Relaxed point defects in LaZn2Au3 (P6/mmm)

Each is one defect in a periodic cell, named by the atoms that it adds and removes. Nearby atoms may have rearranged, and its site needn't be the most stable one. Unless it was free, the lattice is the bulk crystal's, which may come from another functional.

One Zn vacancy (Au27La9Zn17), relaxed in r2SCAN:
53
Lattice="-8.671 -5.0062 0 8.671 -5.0062 0 0 0 12.3297" pbc="T T T"
La 0 -9.779 0
La -2.688 -5.123 0
La 2.688 -5.123 0
Zn -5.645 -3.416 0
Zn 5.645 -3.416 0
Zn 0 -3.18 0
Zn -2.89 -1.669 0
Zn 2.89 -1.669 0
Au -1.39 -7.478 1.968
Au 1.39 -7.478 1.968
Au 0 -5.07 1.968
Au -4.2 -7.264 2.068
Au 4.2 -7.264 2.068
Au -6.06 -5.012 2.068
Au 6.06 -5.012 2.068
Au -1.59 -2.743 2.068
Au 1.59 -2.743 2.068
La 0 -9.994 4.121
Zn -2.883 -8.34 4.093
Zn 2.883 -8.34 4.093
Zn 0 -6.675 4.138
La -2.874 -5.016 4.121
La 2.874 -5.016 4.121
Zn 0 -3.346 4.093
Zn -2.89 -1.669 4.088
Zn 2.89 -1.669 4.088
Au -1.477 -7.528 6.165
Au 1.477 -7.528 6.165
Au -5.627 -5.03 6.165
Au 0 -4.97 6.165
Au 5.627 -5.03 6.165
Au -4.238 -2.624 6.165
Au 4.238 -2.624 6.165
Au -1.389 -2.358 6.165
Au 1.389 -2.358 6.165
La 0 -9.994 8.209
Zn -2.883 -8.34 8.237
Zn 2.883 -8.34 8.237
Zn 0 -6.675 8.192
La -2.874 -5.016 8.209
La 2.874 -5.016 8.209
Zn 0 -3.346 8.237
Zn -2.89 -1.669 8.242
Zn 2.89 -1.669 8.242
Au -4.2 -7.264 10.262
Au 4.2 -7.264 10.262
Au -6.06 -5.012 10.262
Au 6.06 -5.012 10.262
Au -1.59 -2.743 10.262
Au 1.59 -2.743 10.262
Au -1.39 -7.478 10.361
Au 1.39 -7.478 10.361
Au 0 -5.07 10.361
